Relaxed structures: Pnma NdScO3(100) on Fd-3m Si(100)

2 cells of NdScO3(100) on 6 of Si(100), with [001] along [001]; the film is strained by +1.8% and −2.5% in the plane and +0.3% along its normal. The learned potential PET-MAD placed the film on the substrate, for up to three pairs of terminations. DFT then relaxed up to 6 Å on each side of the interface, with the rest of the substrate held and the rest of the film rigid, and the same atoms of each slab alone.

The interface (12 H, 28 Nd, 84 O, 28 Sc and 102 Si atoms), relaxed in r2SCAN+rVV10:
254
Lattice="3.8403 3.8403 0 -11.5209 11.5209 0 0 0 57.6" pbc="T T F"
H -1.918 5.5 6.786
H 1.923 5.5 6.786
H -5.758 9.34 6.786
H -1.918 9.34 6.786
H -9.598 13.18 6.786
H -5.758 13.18 6.786
H -1.926 3.691 7.936
H 1.915 3.691 7.936
H -5.766 7.531 7.936
H -1.926 7.531 7.936
H -9.606 11.371 7.936
H -5.766 11.371 7.936
Si -1.92 2.223 8.16
Si 1.92 2.223 8.16
Si -5.761 6.063 8.16
Si -1.92 6.063 8.16
Si -9.601 9.904 8.16
Si -5.761 9.904 8.16
Si -0.001 1.895 9.451
Si -3.842 5.736 9.451
Si -0.001 5.736 9.451
Si -7.682 9.576 9.451
Si -3.842 9.576 9.451
Si -7.682 13.416 9.451
Si 0 3.818 10.808
Si -3.84 7.658 10.808
Si 0 7.658 10.808
Si -7.68 11.498 10.808
Si -3.84 11.498 10.808
Si -7.68 15.339 10.808
Si -1.92 3.842 12.164
Si 1.92 3.842 12.164
Si -5.761 7.683 12.164
Si -1.92 7.683 12.164
Si -9.601 11.523 12.164
Si -5.761 11.523 12.164
Si -1.92 1.92 13.518
Si 1.92 1.92 13.518
Si -5.76 5.76 13.518
Si -1.92 5.76 13.518
Si -9.601 9.601 13.518
Si -5.76 9.601 13.518
Si 0 1.92 14.876
Si -3.84 5.76 14.876
Si 0 5.76 14.876
Si -7.681 9.601 14.876
Si -3.84 9.601 14.876
Si -7.681 13.441 14.876
Si 0 0 16.234
Si -3.84 3.84 16.234
Si 0 3.84 16.234
Si -7.681 7.681 16.234
Si -3.84 7.681 16.234
Si -7.681 11.521 16.234
Si -1.92 3.84 17.592
Si 1.92 3.84 17.592
Si -5.76 7.681 17.592
Si -1.92 7.681 17.592
Si -9.601 11.521 17.592
Si -5.76 11.521 17.592
Si -1.92 1.92 18.949
Si 1.92 1.92 18.949
Si -5.76 5.76 18.949
Si -1.92 5.76 18.949
Si -9.601 9.601 18.949
Si -5.76 9.601 18.949
Si 0 1.92 20.307
Si -3.84 5.76 20.307
Si 0 5.76 20.307
Si -7.681 9.601 20.307
Si -3.84 9.601 20.307
Si -7.681 13.441 20.307
Si 0 0 21.665
Si -3.84 3.84 21.665
Si 0 3.84 21.665
Si -7.681 7.681 21.665
Si -3.84 7.681 21.665
Si -7.681 11.521 21.665
Si -1.92 3.84 23.023
Si 1.92 3.84 23.023
Si -5.76 7.681 23.023
Si -1.92 7.681 23.023
Si -9.601 11.521 23.023
Si -5.76 11.521 23.023
Si -1.92 1.92 24.38
Si 1.92 1.92 24.38
Si -5.76 5.76 24.38
Si -1.92 5.76 24.38
Si -9.601 9.601 24.38
Si -5.76 9.601 24.38
Si 0.003 1.912 25.646
Si -3.831 5.742 25.692
Si -7.698 9.628 25.737
Si -0.008 5.785 25.765
Si -3.832 9.619 25.803
Si -7.674 13.398 25.803
Si 0.045 0.064 27.025
Si -0.022 3.778 27.001
Si -3.798 3.903 27.131
Si -3.755 7.599 27.076
Si -7.745 7.771 27.153
Si -7.681 11.451 27.232
Si 1.916 3.954 28.256
Si -5.71 7.701 28.346
Si -1.857 3.798 28.467
Si -1.858 7.686 28.541
Si -9.686 11.537 28.541
Si -5.777 11.543 28.699
Si -9.288 13.637 29.614
Si -1.012 5.679 29.669
Si 1.453 5.706 29.747
Si -4.829 9.456 29.666
Si -2.433 9.708 29.691
Si -6.517 13.53 29.88
O 1.39 2.464 31.063
O -1.437 5.521 31.313
O -4.916 8.863 31.264
O -7.288 11.242 31.569
Nd -2.442 7.774 32.032
Sc -5.883 7.312 32.315
O -7.639 8.265 32.288
Sc -8.652 10.053 32.251
Sc 0.016 1.536 32.367
Nd -8.124 13.275 32.406
Sc -2.764 4.396 32.48
O -3.994 6.175 32.501
O -1.67 2.73 32.714
Nd 0.599 4.854 32.664
O -9.882 11.771 32.665
Nd -5.481 10.623 32.763
O 2.833 3.933 33.382
O -0.534 7.326 33.372
O -2.747 9.576 33.479
O -6.18 13.064 33.64
O 0.547 2.533 34.056
O -5.334 8.292 34.081
O -1.963 4.916 34.194
O -7.646 10.588 34.197
Nd -4.409 5.796 34.873
O 0.82 5.236 35.038
Nd -10.07 11.46 34.952
O -4.904 10.966 35.122
Sc -3.835 9.18 35.246
Sc 1.942 3.441 35.261
Sc -0.97 6.342 35.264
Sc -6.694 12.036 35.319
O -2.793 7.371 35.446
O -8.511 13.156 35.374
Nd -1.359 2.998 35.475
Nd -7.145 8.747 35.556
O -0.401 0.464 36.352
O -3.958 3.988 36.367
O -6.176 6.207 36.373
O -5.894 13.546 36.46
O 0.923 2.978 37.021
O -1.433 5.298 37.021
O -4.837 8.739 37.021
O -7.194 11.059 37.021
Nd -2.347 7.795 37.803
Nd -8.108 13.555 37.803
O -1.802 2.548 37.916
O -7.563 8.308 37.916
Sc -0.003 1.494 38.142
Sc -2.884 4.377 38.142
Sc -5.763 7.255 38.142
Sc -8.645 10.137 38.142
O -3.966 6.201 38.366
O -9.726 11.961 38.366
Nd 0.422 4.795 38.477
Nd -5.339 10.556 38.477
O 2.907 3.853 39.258
O -0.496 7.3 39.263
O -2.853 9.614 39.258
O -6.256 13.06 39.263
O 0.466 2.497 39.926
O -1.892 4.811 39.931
O -5.294 8.258 39.926
O -7.652 10.572 39.931
Nd -4.382 5.755 40.713
Nd -10.142 11.515 40.713
O 0.833 5.24 40.822
O -4.927 11.001 40.822
Sc 1.916 3.417 41.047
Sc -0.965 6.295 41.046
Sc -3.844 9.177 41.047
Sc -6.725 12.055 41.046
O -2.762 7.349 41.27
O -8.522 13.109 41.27
Nd -1.387 2.995 41.384
Nd -7.147 8.755 41.384
O -0.472 0.495 42.169
O -3.877 3.939 42.167
O -6.232 6.255 42.169
O -9.637 9.699 42.167
O 0.923 2.978 42.834
O -1.433 5.298 42.834
O -4.837 8.739 42.834
O -7.194 11.059 42.834
Nd -2.347 7.795 43.616
Nd -8.108 13.555 43.616
O -1.802 2.548 43.729
O -7.563 8.308 43.729
Sc -0.003 1.494 43.955
Sc -2.884 4.377 43.954
Sc -5.763 7.255 43.955
Sc -8.645 10.137 43.954
O -3.966 6.201 44.178
O -9.726 11.961 44.178
Nd 0.422 4.795 44.289
Nd -5.339 10.556 44.289
O 2.907 3.853 45.07
O -0.496 7.3 45.075
O -2.853 9.614 45.07
O -6.256 13.06 45.075
O 0.466 2.497 45.739
O -1.892 4.811 45.743
O -5.294 8.258 45.739
O -7.652 10.572 45.743
Nd -4.369 5.758 46.551
Nd -10.13 11.518 46.551
O 0.824 5.193 46.736
O -4.936 10.953 46.736
Sc 1.912 3.382 46.894
Sc -0.988 6.275 46.893
Sc -3.849 9.143 46.894
Sc -6.748 12.036 46.893
O -2.749 7.375 47.11
O -8.509 13.136 47.11
Nd -1.353 3.01 47.232
Nd -7.114 8.77 47.232
O -0.457 0.479 48.012
O -3.896 3.907 48.014
O -6.217 6.239 48.012
O -9.657 9.667 48.014
O 0.838 2.924 48.633
O -1.446 5.204 48.629
O -4.923 8.684 48.633
O -7.206 10.964 48.629
Nd -2.384 7.741 49.622
Nd -8.144 13.502 49.622
Sc -0.029 1.333 49.746
O -1.673 2.693 49.747
Sc -3.033 4.335 49.742
Sc -5.79 7.093 49.746
O -7.433 8.453 49.747
Sc -8.794 10.095 49.742
O -3.998 6.128 50.036
O -9.758 11.889 50.036
Nd 0.527 4.892 50.077
Nd -5.234 10.652 50.077
O 2.577 3.91 50.711
O -0.458 6.943 50.71
O -3.183 9.67 50.711
O -6.219 12.703 50.71

The strained slab of Pnma NdScO3(100) alone (28 Nd, 84 O and 28 Sc atoms), relaxed in r2SCAN+rVV10:
140
Lattice="3.8403 3.8403 0 -11.5209 11.5209 0 0 0 33.6" pbc="T T F"
O 1.255 2.969 7.231
O -1.439 5.662 7.232
O -4.506 8.729 7.231
O -7.2 11.422 7.232
O -1.796 2.611 7.855
Nd -2.463 7.705 7.883
O -7.557 8.372 7.855
Nd -8.224 13.466 7.883
Sc 0.019 1.694 8.147
Sc -2.714 4.427 8.147
Sc -5.741 7.455 8.147
Sc -8.474 10.187 8.147
O -4.06 6.108 8.188
O -9.82 11.868 8.188
Nd 0.461 4.869 8.333
Nd -5.299 10.63 8.333
O 3.049 3.913 9.265
O -0.497 7.456 9.267
O -2.711 9.673 9.265
O -6.258 13.216 9.267
O 0.418 2.584 9.881
O -1.828 4.824 9.883
O -5.342 8.343 9.882
O -7.587 10.584 9.882
Nd -4.418 5.747 10.623
Nd -10.178 11.507 10.623
O 0.877 5.288 10.754
O -4.883 11.048 10.754
Sc 1.939 3.47 10.979
Sc -0.941 6.345 10.979
Sc -3.821 9.23 10.979
Sc -6.702 12.105 10.979
O -2.79 7.38 11.121
O -8.55 13.141 11.121
Nd -1.372 3.033 11.346
Nd -7.132 8.793 11.346
O -0.414 0.454 12.139
O -3.958 3.985 12.145
O -6.174 6.215 12.139
O -9.719 9.746 12.146
O 0.924 3.006 12.767
O -1.433 5.326 12.767
O -4.837 8.767 12.767
O -7.193 11.087 12.767
Nd -2.347 7.823 13.549
Nd -8.107 13.583 13.549
O -1.802 2.576 13.662
O -7.562 8.336 13.662
Sc -0.002 1.522 13.888
Sc -2.884 4.405 13.888
Sc -5.763 7.283 13.888
Sc -8.644 10.165 13.888
O -3.966 6.229 14.112
O -9.726 11.989 14.112
Nd 0.422 4.823 14.222
Nd -5.338 10.584 14.222
O 2.908 3.881 15.004
O -0.495 7.328 15.008
O -2.852 9.642 15.004
O -6.256 13.088 15.008
O 0.467 2.525 15.672
O -1.891 4.839 15.677
O -5.294 8.286 15.672
O -7.652 10.6 15.677
Nd -4.381 5.783 16.459
Nd -10.142 11.543 16.459
O 0.834 5.268 16.568
O -4.926 11.029 16.568
Sc 1.917 3.445 16.792
Sc -0.965 6.323 16.791
Sc -3.844 9.205 16.792
Sc -6.725 12.083 16.791
O -2.761 7.377 17.016
O -8.522 13.137 17.016
Nd -1.386 3.023 17.13
Nd -7.147 8.783 17.13
O -0.471 0.523 17.915
O -3.877 3.967 17.913
O -6.232 6.283 17.915
O -9.637 9.727 17.913
O 0.924 3.006 18.579
O -1.433 5.326 18.579
O -4.837 8.767 18.579
O -7.193 11.087 18.579
Nd -2.347 7.823 19.361
Nd -8.107 13.583 19.361
O -1.802 2.576 19.474
O -7.562 8.336 19.474
Sc -0.002 1.522 19.701
Sc -2.884 4.405 19.7
Sc -5.763 7.283 19.701
Sc -8.644 10.165 19.7
O -3.966 6.229 19.924
O -9.726 11.989 19.924
Nd 0.422 4.823 20.035
Nd -5.338 10.584 20.035
O 2.908 3.881 20.816
O -0.495 7.328 20.821
O -2.852 9.642 20.816
O -6.256 13.088 20.821
O 0.467 2.525 21.484
O -1.891 4.839 21.489
O -5.294 8.286 21.484
O -7.652 10.6 21.489
Nd -4.369 5.786 22.297
Nd -10.129 11.546 22.297
O 0.825 5.221 22.481
O -4.936 10.981 22.481
Sc 1.912 3.41 22.64
Sc -0.987 6.303 22.638
Sc -3.848 9.171 22.64
Sc -6.748 12.063 22.638
O -2.748 7.403 22.855
O -8.509 13.164 22.855
Nd -1.353 3.038 22.977
Nd -7.113 8.798 22.977
O -0.456 0.507 23.757
O -3.896 3.935 23.759
O -6.217 6.267 23.757
O -9.656 9.695 23.759
O 0.838 2.952 24.379
O -1.445 5.232 24.375
O -4.922 8.712 24.379
O -7.206 10.992 24.375
Nd -2.383 7.769 25.367
Nd -8.143 13.53 25.367
Sc -0.029 1.361 25.491
O -1.672 2.721 25.493
Sc -3.033 4.363 25.488
Sc -5.789 7.121 25.491
O -7.433 8.481 25.493
Sc -8.793 10.123 25.488
Nd 0.527 4.92 25.823
O -3.997 6.156 25.782
Nd -5.233 10.68 25.823
O -9.758 11.916 25.782
O 2.578 3.938 26.457
O -0.458 6.971 26.456
O -3.183 9.698 26.457
O -6.218 12.731 26.456
